Relaxed structures: amorphous Hf0.7Sc0.3O1.13N0.48 on GaN

The learned potential PET-MAD made the insulator by melting and quenching. DFT then relaxed each cell, the stacks only partly.

A periodic stack with two interfaces, and hydrogen caps where the channel is cut (Ga120H18Hf30N143O54Sc13), relaxed in r2SCAN:
378
Lattice="9.5674 5.5237 0 -9.5674 5.5237 0 0 0 46.9211" pbc="T T T"
Ga -1.583 2.734 0.005
Ga -4.736 2.76 0.001
Ga 4.769 2.762 0.014
Ga 3.177 5.484 0.041
Ga -1.627 8.278 0.096
Ga 1.606 8.294 0.114
N 0.005 1.83 0.631
N -7.954 4.611 0.649
N -4.772 4.593 0.622
N -1.605 4.584 0.619
N 4.785 4.603 0.649
N -6.388 7.335 0.603
N 0.003 7.35 0.645
N 3.215 7.359 0.622
N -1.582 10.131 0.624
N -3.172 1.838 0.653
N 1.599 4.572 0.675
N -3.206 7.347 0.671
Ga -3.184 1.844 2.592
Ga 0.003 1.845 2.576
Ga 3.183 1.837 2.563
Ga -7.968 4.614 2.596
Ga -4.781 4.606 2.572
Ga -1.601 4.601 2.571
Ga 1.593 4.594 2.596
Ga 4.786 4.602 2.591
Ga 7.975 4.61 2.585
Ga -3.197 7.357 2.6
Ga -0.001 7.358 2.602
Ga 3.199 7.363 2.592
N 0 0 3.237
N -4.784 2.762 3.237
N -1.595 2.762 3.237
N 1.595 2.762 3.237
N 4.784 2.762 3.237
N -6.378 5.524 3.237
N -3.189 5.524 3.237
N 0 5.524 3.237
N 3.189 5.524 3.237
N 6.378 5.524 3.237
N -1.595 8.286 3.237
N 1.595 8.286 3.237
Ga 0 0 5.194
Ga -4.784 2.762 5.194
Ga -1.595 2.762 5.194
Ga 1.595 2.762 5.194
Ga 4.784 2.762 5.194
Ga -6.378 5.524 5.194
Ga -3.189 5.524 5.194
Ga 0 5.524 5.194
Ga 3.189 5.524 5.194
Ga 6.378 5.524 5.194
Ga -1.595 8.286 5.194
Ga 1.595 8.286 5.194
N -3.189 1.841 5.835
N 0 1.841 5.835
N 3.189 1.841 5.835
N -7.973 4.603 5.835
N -4.784 4.603 5.835
N -1.595 4.603 5.835
N 1.595 4.603 5.835
N 4.784 4.603 5.835
N 7.973 4.603 5.835
N -3.189 7.365 5.835
N 0 7.365 5.835
N 3.189 7.365 5.835
Ga -3.189 1.841 7.792
Ga 0 1.841 7.792
Ga 3.189 1.841 7.792
Ga -7.973 4.603 7.792
Ga -4.784 4.603 7.792
Ga -1.595 4.603 7.792
Ga 1.595 4.603 7.792
Ga 4.784 4.603 7.792
Ga 7.973 4.603 7.792
Ga -3.189 7.365 7.792
Ga 0 7.365 7.792
Ga 3.189 7.365 7.792
N 0 0 8.432
N -4.784 2.762 8.432
N -1.595 2.762 8.432
N 1.595 2.762 8.432
N 4.784 2.762 8.432
N -6.378 5.524 8.432
N -3.189 5.524 8.432
N 0 5.524 8.432
N 3.189 5.524 8.432
N 6.378 5.524 8.432
N -1.595 8.286 8.432
N 1.595 8.286 8.432
Ga 0 0 10.389
Ga -4.784 2.762 10.389
Ga -1.595 2.762 10.389
Ga 1.595 2.762 10.389
Ga 4.784 2.762 10.389
Ga -6.378 5.524 10.389
Ga -3.189 5.524 10.389
Ga 0 5.524 10.389
Ga 3.189 5.524 10.389
Ga 6.378 5.524 10.389
Ga -1.595 8.286 10.389
Ga 1.595 8.286 10.389
N -3.189 1.841 11.029
N 0 1.841 11.029
N 3.189 1.841 11.029
N -7.973 4.603 11.029
N -4.784 4.603 11.029
N -1.595 4.603 11.029
N 1.595 4.603 11.029
N 4.784 4.603 11.029
N 7.973 4.603 11.029
N -3.189 7.365 11.029
N 0 7.365 11.029
N 3.189 7.365 11.029
H -3.189 1.841 12.049
H 0 1.841 12.049
H 3.189 1.841 12.049
H -7.973 4.603 12.049
H -1.595 4.603 12.049
H 4.784 4.603 12.049
H -3.189 7.365 12.049
H 0 7.365 12.049
H 3.189 7.365 12.049
H -3.189 1.841 16.009
H 0 1.841 16.009
H 3.189 1.841 16.009
H -7.973 4.603 16.009
H -1.595 4.603 16.009
H 4.784 4.603 16.009
H -3.189 7.365 16.009
H 0 7.365 16.009
H 3.189 7.365 16.009
N -3.189 1.841 17.029
N 0 1.841 17.029
N 3.189 1.841 17.029
N -7.973 4.603 17.029
N -4.784 4.603 17.029
N -1.595 4.603 17.029
N 1.595 4.603 17.029
N 4.784 4.603 17.029
N 7.973 4.603 17.029
N -3.189 7.365 17.029
N 0 7.365 17.029
N 3.189 7.365 17.029
Ga 0 0 17.669
Ga -4.784 2.762 17.669
Ga -1.595 2.762 17.669
Ga 1.595 2.762 17.669
Ga 4.784 2.762 17.669
Ga -6.378 5.524 17.669
Ga -3.189 5.524 17.669
Ga 0 5.524 17.669
Ga 3.189 5.524 17.669
Ga 6.378 5.524 17.669
Ga -1.595 8.286 17.669
Ga 1.595 8.286 17.669
N 0 0 19.626
N -4.784 2.762 19.626
N -1.595 2.762 19.626
N 1.595 2.762 19.626
N 4.784 2.762 19.626
N -6.378 5.524 19.626
N -3.189 5.524 19.626
N 0 5.524 19.626
N 3.189 5.524 19.626
N 6.378 5.524 19.626
N -1.595 8.286 19.626
N 1.595 8.286 19.626
Ga -3.189 1.841 20.266
Ga 0 1.841 20.266
Ga 3.189 1.841 20.266
Ga -7.973 4.603 20.266
Ga -4.784 4.603 20.266
Ga -1.595 4.603 20.266
Ga 1.595 4.603 20.266
Ga 4.784 4.603 20.266
Ga 7.973 4.603 20.266
Ga -3.189 7.365 20.266
Ga 0 7.365 20.266
Ga 3.189 7.365 20.266
N -3.189 1.841 22.223
N 0 1.841 22.223
N 3.189 1.841 22.223
N -7.973 4.603 22.223
N -4.784 4.603 22.223
N -1.595 4.603 22.223
N 1.595 4.603 22.223
N 4.784 4.603 22.223
N 7.973 4.603 22.223
N -3.189 7.365 22.223
N 0 7.365 22.223
N 3.189 7.365 22.223
Ga 0 0 22.863
Ga -4.784 2.762 22.863
Ga -1.595 2.762 22.863
Ga 1.595 2.762 22.863
Ga 4.784 2.762 22.863
Ga -6.378 5.524 22.863
Ga -3.189 5.524 22.863
Ga 0 5.524 22.863
Ga 3.189 5.524 22.863
Ga 6.378 5.524 22.863
Ga -1.595 8.286 22.863
Ga 1.595 8.286 22.863
N 0 0 24.82
N -4.784 2.762 24.82
N -1.595 2.762 24.82
N 1.595 2.762 24.82
N 4.784 2.762 24.82
N -6.378 5.524 24.82
N -3.189 5.524 24.82
N 0 5.524 24.82
N 3.189 5.524 24.82
N 6.378 5.524 24.82
N -1.595 8.286 24.82
N 1.595 8.286 24.82
Ga -1.622 4.588 25.436
Ga 1.613 4.582 25.435
Ga 7.975 4.625 25.446
Ga 0.006 7.391 25.418
Ga -3.196 1.847 25.486
Ga -0.002 1.836 25.477
Ga -7.966 4.613 25.511
Ga -4.783 4.608 25.5
Ga 4.783 4.603 25.46
Ga -6.377 7.359 25.492
Ga -3.201 7.357 25.453
Ga 3.193 7.381 25.48
N -0.001 1.827 27.405
N 3.191 1.848 27.443
N -3.203 1.857 27.425
N -4.751 4.635 27.439
N -1.605 4.592 27.408
N 1.586 4.58 27.43
N 4.741 4.619 27.411
N 7.968 4.652 27.371
N -3.212 7.364 27.384
N -0.003 7.393 27.4
N 3.178 7.408 27.427
N -7.951 4.62 27.486
Ga -0.011 5.535 27.689
Ga -1.639 8.332 27.927
Ga 4.784 2.775 28.032
Ga 6.363 5.525 28.027
Ga 3.152 5.576 28.015
Ga -0.007 0.01 28.11
Ga -1.581 2.727 28.095
Ga 1.571 2.71 28.123
Ga -4.777 2.81 28.147
Ga -3.172 5.547 28.146
Ga 1.595 8.303 28.124
Ga -6.333 5.536 28.163
O -1.75 8.485 29.72
O 1.548 2.48 29.926
O 4.889 2.895 29.927
O 6.102 5.542 29.857
O 2.97 5.705 29.874
N -1.524 2.687 29.975
N -4.823 2.92 30.028
O -6.023 5.662 29.979
N -2.878 5.656 30.037
O 1.431 8.187 29.98
O -0.059 10.941 29.953
Hf 4.341 4.761 30.909
Sc -0.16 9.102 30.858
Hf 6.332 7.255 30.987
Hf -3.051 7.44 30.973
Sc 3.187 7.619 31.024
Hf -1.532 4.35 31.061
Sc 0.054 1.526 31.226
Sc 3.075 1.848 31.151
Hf -4.76 4.701 31.372
N 4.708 6.389 32.059
O -1.464 7.8 32.131
N -3.02 3.711 32.187
N -4.574 6.616 32.245
O -6.264 3.685 32.329
O 1.606 1.526 32.425
N 3.54 3.604 32.363
O -0.249 3.658 32.438
N 7.626 6.61 32.533
O 0.308 9.833 32.651
Hf -1.828 2.685 33.681
Sc 5.849 5.772 33.717
Hf -4.914 8.097 33.727
Sc 1.605 3.368 33.78
Sc -1.139 8.986 33.806
Sc 1.912 9.399 33.845
N 6.333 3.686 34.182
O 0.485 8.081 34.613
O -3.371 2.055 34.81
O -0.126 2.388 34.802
N 3.117 2.657 35.017
N 1.67 5.075 35.141
O 8.378 5.03 35.333
O -7.664 5.269 35.298
O 4.768 5.429 35.415
O 3.031 8.354 35.425
Hf 0.229 0.765 35.85
Hf 1.501 6.895 35.921
Hf 3.235 4.279 36.244
Hf 6.602 4.377 36.472
Hf 4.974 7.288 36.481
Hf -6.416 4.441 36.809
O 5.113 3.21 37.203
O 3.132 6.412 37.227
N -4.577 3.682 37.363
N 6.345 6.154 37.449
O 0.452 6.951 37.639
O -6.482 6.238 37.703
N -0.025 1.151 37.812
O -1.605 9.446 37.887
O 1.642 9.578 38.043
O 2.701 3.811 38.17
Hf -5.539 7.791 38.67
Sc 2.061 5.765 38.932
Hf 7.744 6.1 38.898
Hf -0.015 8.534 38.908
Hf -8.218 5.895 39.018
Hf -3.703 4.176 39.164
O -4.114 6.188 39.222
O -2.095 2.598 39.519
O 2.467 1.641 40.1
O 0.507 4.927 40.075
N 1.52 7.565 40.15
N -0.166 10.501 40.067
O -5.082 3.43 40.228
O 3.663 5.82 40.217
O -1.281 7.914 40.448
O 4.785 2.892 40.456
O 6.657 5.284 40.513
O -2.202 5.074 40.596
Hf -0.853 3.697 40.728
Sc -3.199 7.002 40.898
Hf 3.332 7.707 41.174
Sc 0.153 6.597 41.28
Hf 4.837 4.801 41.465
Hf -1.373 10.01 41.702
Sc 3.251 1.89 41.927
O -3.059 8.949 42.441
O 3.209 3.83 42.495
N -4.534 6.422 42.545
N -0.102 3.618 42.67
N 4.668 6.534 42.657
O -7.963 6.343 42.769
O 8.06 6.271 42.773
N 3.162 9.035 42.834
O -1.411 6.496 42.896
O 1.507 6.516 42.898
O 0.054 9.074 42.908
O -3.132 3.554 42.958
Hf -4.729 4.656 43.649
Hf 6.372 7.063 43.743
Hf -7.885 4.577 43.782
Hf 0.142 1.792 43.872
Hf 1.758 4.487 43.851
Hf -1.578 4.607 43.953
Hf -3.377 7.557 43.999
Sc 3.292 7.289 44.132
Hf -0.054 7.378 44.217
N -3.239 5.55 44.935
O -1.562 2.685 44.995
N 1.474 2.847 44.969
O -6.306 5.185 45.014
N 0.003 5.474 45.025
O 4.894 8.203 45.029
O 2.961 5.54 45.118
O -9.281 5.602 45.069
O 6.37 5.717 45.114
O -4.702 8.3 45.125
O 1.568 8.323 45.126
O -1.665 8.135 45.15
Ga 1.602 2.75 46.831
Ga -3.193 5.528 46.84
Ga -9.547 5.52 46.91
Ga -6.354 5.503 46.862
Ga 0.02 5.473 46.916
Ga 6.373 5.517 46.901

A periodic stack with two interfaces, and hydrogen caps where the channel is cut (Ga120H18Hf30N143O54Sc13), relaxed in r2SCAN:
378
Lattice="9.5674 5.5237 0 -9.5674 5.5237 0 0 0 45.3561" pbc="T T T"
Ga -4.771 2.843 0.048
Ga -3.201 5.587 0.049
Ga -0.011 5.604 0.043
Ga 6.36 5.614 0.023
Ga 4.759 2.844 0.052
N -0.011 1.896 0.595
N 3.155 1.901 0.627
N -8.01 4.673 0.608
N 1.594 4.662 0.586
N 4.755 4.684 0.617
N 3.177 7.423 0.628
N -0.017 7.458 0.618
N -3.178 1.927 0.657
N -4.8 4.667 0.688
N -1.592 4.659 0.665
N 7.958 4.694 0.671
N -3.222 7.443 0.669
Ga 0 1.847 2.572
Ga 3.183 1.847 2.582
Ga -3.185 1.854 2.599
Ga -7.979 4.611 2.572
Ga -4.787 4.611 2.609
Ga -1.594 4.607 2.604
Ga 1.601 4.611 2.562
Ga 4.777 4.618 2.578
Ga 7.975 4.615 2.597
Ga -3.192 7.377 2.604
Ga -0.001 7.383 2.577
Ga 3.184 7.367 2.575
N 0 0 3.237
N -4.784 2.762 3.237
N -1.595 2.762 3.237
N 1.595 2.762 3.237
N 4.784 2.762 3.237
N -6.378 5.524 3.237
N -3.189 5.524 3.237
N 0 5.524 3.237
N 3.189 5.524 3.237
N 6.378 5.524 3.237
N -1.595 8.286 3.237
N 1.595 8.286 3.237
Ga 0 0 5.194
Ga -4.784 2.762 5.194
Ga -1.595 2.762 5.194
Ga 1.595 2.762 5.194
Ga 4.784 2.762 5.194
Ga -6.378 5.524 5.194
Ga -3.189 5.524 5.194
Ga 0 5.524 5.194
Ga 3.189 5.524 5.194
Ga 6.378 5.524 5.194
Ga -1.595 8.286 5.194
Ga 1.595 8.286 5.194
N -3.189 1.841 5.835
N 0 1.841 5.835
N 3.189 1.841 5.835
N -7.973 4.603 5.835
N -4.784 4.603 5.835
N -1.595 4.603 5.835
N 1.595 4.603 5.835
N 4.784 4.603 5.835
N 7.973 4.603 5.835
N -3.189 7.365 5.835
N 0 7.365 5.835
N 3.189 7.365 5.835
Ga -3.189 1.841 7.792
Ga 0 1.841 7.792
Ga 3.189 1.841 7.792
Ga -7.973 4.603 7.792
Ga -4.784 4.603 7.792
Ga -1.595 4.603 7.792
Ga 1.595 4.603 7.792
Ga 4.784 4.603 7.792
Ga 7.973 4.603 7.792
Ga -3.189 7.365 7.792
Ga 0 7.365 7.792
Ga 3.189 7.365 7.792
N 0 0 8.432
N -4.784 2.762 8.432
N -1.595 2.762 8.432
N 1.595 2.762 8.432
N 4.784 2.762 8.432
N -6.378 5.524 8.432
N -3.189 5.524 8.432
N 0 5.524 8.432
N 3.189 5.524 8.432
N 6.378 5.524 8.432
N -1.595 8.286 8.432
N 1.595 8.286 8.432
Ga 0 0 10.389
Ga -4.784 2.762 10.389
Ga -1.595 2.762 10.389
Ga 1.595 2.762 10.389
Ga 4.784 2.762 10.389
Ga -6.378 5.524 10.389
Ga -3.189 5.524 10.389
Ga 0 5.524 10.389
Ga 3.189 5.524 10.389
Ga 6.378 5.524 10.389
Ga -1.595 8.286 10.389
Ga 1.595 8.286 10.389
N -3.189 1.841 11.029
N 0 1.841 11.029
N 3.189 1.841 11.029
N -7.973 4.603 11.029
N -4.784 4.603 11.029
N -1.595 4.603 11.029
N 1.595 4.603 11.029
N 4.784 4.603 11.029
N 7.973 4.603 11.029
N -3.189 7.365 11.029
N 0 7.365 11.029
N 3.189 7.365 11.029
H -3.189 1.841 12.049
H 0 1.841 12.049
H 3.189 1.841 12.049
H -7.973 4.603 12.049
H -1.595 4.603 12.049
H 4.784 4.603 12.049
H -3.189 7.365 12.049
H 0 7.365 12.049
H 3.189 7.365 12.049
H -3.189 1.841 16.009
H 0 1.841 16.009
H 3.189 1.841 16.009
H -7.973 4.603 16.009
H -1.595 4.603 16.009
H 4.784 4.603 16.009
H -3.189 7.365 16.009
H 0 7.365 16.009
H 3.189 7.365 16.009
N -3.189 1.841 17.029
N 0 1.841 17.029
N 3.189 1.841 17.029
N -7.973 4.603 17.029
N -4.784 4.603 17.029
N -1.595 4.603 17.029
N 1.595 4.603 17.029
N 4.784 4.603 17.029
N 7.973 4.603 17.029
N -3.189 7.365 17.029
N 0 7.365 17.029
N 3.189 7.365 17.029
Ga 0 0 17.669
Ga -4.784 2.762 17.669
Ga -1.595 2.762 17.669
Ga 1.595 2.762 17.669
Ga 4.784 2.762 17.669
Ga -6.378 5.524 17.669
Ga -3.189 5.524 17.669
Ga 0 5.524 17.669
Ga 3.189 5.524 17.669
Ga 6.378 5.524 17.669
Ga -1.595 8.286 17.669
Ga 1.595 8.286 17.669
N 0 0 19.626
N -4.784 2.762 19.626
N -1.595 2.762 19.626
N 1.595 2.762 19.626
N 4.784 2.762 19.626
N -6.378 5.524 19.626
N -3.189 5.524 19.626
N 0 5.524 19.626
N 3.189 5.524 19.626
N 6.378 5.524 19.626
N -1.595 8.286 19.626
N 1.595 8.286 19.626
Ga -3.189 1.841 20.266
Ga 0 1.841 20.266
Ga 3.189 1.841 20.266
Ga -7.973 4.603 20.266
Ga -4.784 4.603 20.266
Ga -1.595 4.603 20.266
Ga 1.595 4.603 20.266
Ga 4.784 4.603 20.266
Ga 7.973 4.603 20.266
Ga -3.189 7.365 20.266
Ga 0 7.365 20.266
Ga 3.189 7.365 20.266
N -3.189 1.841 22.223
N 0 1.841 22.223
N 3.189 1.841 22.223
N -7.973 4.603 22.223
N -4.784 4.603 22.223
N -1.595 4.603 22.223
N 1.595 4.603 22.223
N 4.784 4.603 22.223
N 7.973 4.603 22.223
N -3.189 7.365 22.223
N 0 7.365 22.223
N 3.189 7.365 22.223
Ga 0 0 22.863
Ga -4.784 2.762 22.863
Ga -1.595 2.762 22.863
Ga 1.595 2.762 22.863
Ga 4.784 2.762 22.863
Ga -6.378 5.524 22.863
Ga -3.189 5.524 22.863
Ga 0 5.524 22.863
Ga 3.189 5.524 22.863
Ga 6.378 5.524 22.863
Ga -1.595 8.286 22.863
Ga 1.595 8.286 22.863
N 0 0 24.82
N -4.784 2.762 24.82
N -1.595 2.762 24.82
N 1.595 2.762 24.82
N 4.784 2.762 24.82
N -6.378 5.524 24.82
N -3.189 5.524 24.82
N 0 5.524 24.82
N 3.189 5.524 24.82
N 6.378 5.524 24.82
N -1.595 8.286 24.82
N 1.595 8.286 24.82
Ga 3.184 7.367 25.447
Ga -0.005 1.829 25.463
Ga -4.777 4.601 25.474
Ga -1.597 4.593 25.469
Ga 1.591 4.596 25.451
Ga 4.795 4.593 25.459
Ga -6.371 7.359 25.471
Ga -3.175 7.356 25.468
Ga -0.001 7.364 25.484
Ga 6.383 7.356 25.479
Ga -1.589 10.113 25.485
Ga 1.59 10.117 25.47
N -0.001 1.748 27.419
N -1.592 4.517 27.403
N 1.606 4.529 27.388
N 4.837 4.527 27.402
N -4.767 4.558 27.43
N -6.346 7.303 27.448
N -3.135 7.296 27.414
N 0.003 7.32 27.434
N 3.191 7.326 27.373
N 1.583 10.066 27.422
N 6.398 7.292 27.456
N -1.567 10.05 27.462
Ga 1.596 2.68 28.014
Ga -6.388 5.448 28.044
Ga 0.002 5.455 28.042
Ga 3.215 5.469 27.956
Ga -4.721 8.195 28.04
Ga 4.787 8.218 28.016
Ga -1.571 2.687 28.082
Ga -3.152 5.465 28.1
Ga 6.415 5.451 28.089
Ga -1.581 8.209 28.135
Ga 1.61 8.219 28.112
Ga 0.013 10.968 28.08
O 1.425 2.566 29.849
N 3.336 5.432 29.819
O -6.523 5.168 29.87
O 6.551 5.184 29.95
N -0.05 5.381 29.91
O -4.391 8.182 29.883
O 4.678 8.201 29.868
O -1.436 2.623 29.957
N -3.108 5.431 30.002
N 1.599 8.143 30.014
O -1.544 8.176 30.082
O -0.008 10.866 30.057
Sc 1.675 4.404 30.791
Hf 4.785 4.414 30.845
Sc -4.773 4.509 30.823
Hf -1.524 4.401 30.972
Hf 3.283 7.169 30.977
Hf 0.116 7.15 31.079
Hf 0.147 1.748 31.24
Hf 1.679 10.001 31.212
Hf -3.227 7.082 31.361
Hf -1.589 10.069 31.354
O 3.256 3.526 31.826
O -4.983 6.294 31.835
O 1.694 6.197 32.008
N 0.146 3.59 32.135
O 3.292 9.055 32.078
O 4.606 6.045 32.154
O -1.409 6.113 32.165
O -3.214 9.129 32.209
O 8.143 6.312 32.346
N -8.062 6.176 32.41
N -0.072 8.921 32.399
O -3.413 4.036 32.581
Sc -6.336 7.346 32.865
O -3.198 6.92 33.544
Sc -5.166 3.89 33.809
Hf 0.707 4.215 34.037
Hf 4.45 5.593 34.123
Sc -1.904 1.611 34.246
Sc -2.443 5.146 34.214
O 1.86 2.598 34.291
O 4.191 3.495 34.273
Hf -0.088 8.153 34.417
O -6.136 5.53 34.465
O 3.998 7.536 34.459
Hf -3.385 8.585 34.521
O -1.075 3.558 34.552
N 6.322 5.309 34.648
Sc -8.115 5.785 34.614
N 0.755 6.304 34.87
O 1.448 9.104 35.126
O -3.911 4.362 35.324
O -0.488 0.649 35.411
N -1.667 8.837 35.657
O 3.313 5.336 35.84
O -1.728 5.971 35.952
Hf 2.54 7.292 35.953
Hf 3.088 3.115 36.075
O -4.363 7.601 36.132
O -2.625 1.771 36.175
O 1.147 3.82 36.352
O -7.361 6.739 36.365
Hf 7.38 5.219 36.466
Sc -5.759 5.339 36.714
Sc 0.077 5.513 36.864
Sc 0.053 2.125 36.995
Sc -3.7 3.24 37.011
N 3.689 8.708 37.109
Hf -2.89 6.838 37.327
O -1.058 3.65 37.721
O 1.531 6.912 37.672
N -3.884 5.233 38.021
O 5.785 5.251 38.016
O 3.643 2.951 38.076
O 8.273 6.034 38.194
O -1.061 6.157 38.513
O 0.368 9.268 38.58
O 0.94 1.684 38.678
O -6.602 5.291 38.685
Sc 2.311 8.675 38.69
N -2.755 8.251 38.927
O -3.293 2.818 39.136
Hf 5.136 3.801 39.276
Hf -1.644 4.385 39.452
Hf 6.764 6.458 39.497
Hf -0.887 7.945 39.594
Hf 2.764 1.731 39.653
Hf -9.43 5.538 39.682
Hf -4.834 4.661 39.853
O 3.427 3.515 40.575
O 5.964 4.995 40.732
N -5.183 6.432 40.696
N 3.17 8.883 40.77
N -1.333 0.907 40.892
O -3.042 4.682 40.904
O -0.499 3.692 40.952
N 1.426 0.902 41.078
O -0.958 6.535 41.119
N -0.212 9.298 41.135
Hf -0.004 2.019 42.214
Hf -7.593 4.705 42.164
Hf 7.625 4.868 42.337
Sc 3.099 3.86 42.542
Hf -1.674 4.857 42.514
Hf 3.422 7.551 42.551
Hf -0.177 7.738 42.62
Hf -4.757 6.509 42.685
N 3.147 5.686 43.29
N 1.691 8.428 43.349
O -0.123 0.234 43.372
O 1.506 2.885 43.386
O 4.557 2.806 43.503
O -1.378 3.057 43.467
N -6.346 5.564 43.451
N -3.179 5.635 43.539
O -0.202 5.826 43.543
N -1.671 8.666 43.48
O -4.787 2.808 43.575
O 6.496 5.751 43.58
Ga 3.18 5.613 45.21
Ga -0.044 0.058 45.312
Ga 1.572 2.819 45.306
Ga -6.388 5.562 45.339
Ga -1.664 8.39 45.343
Ga 1.603 8.363 45.313
Ga -1.606 2.836 45.35
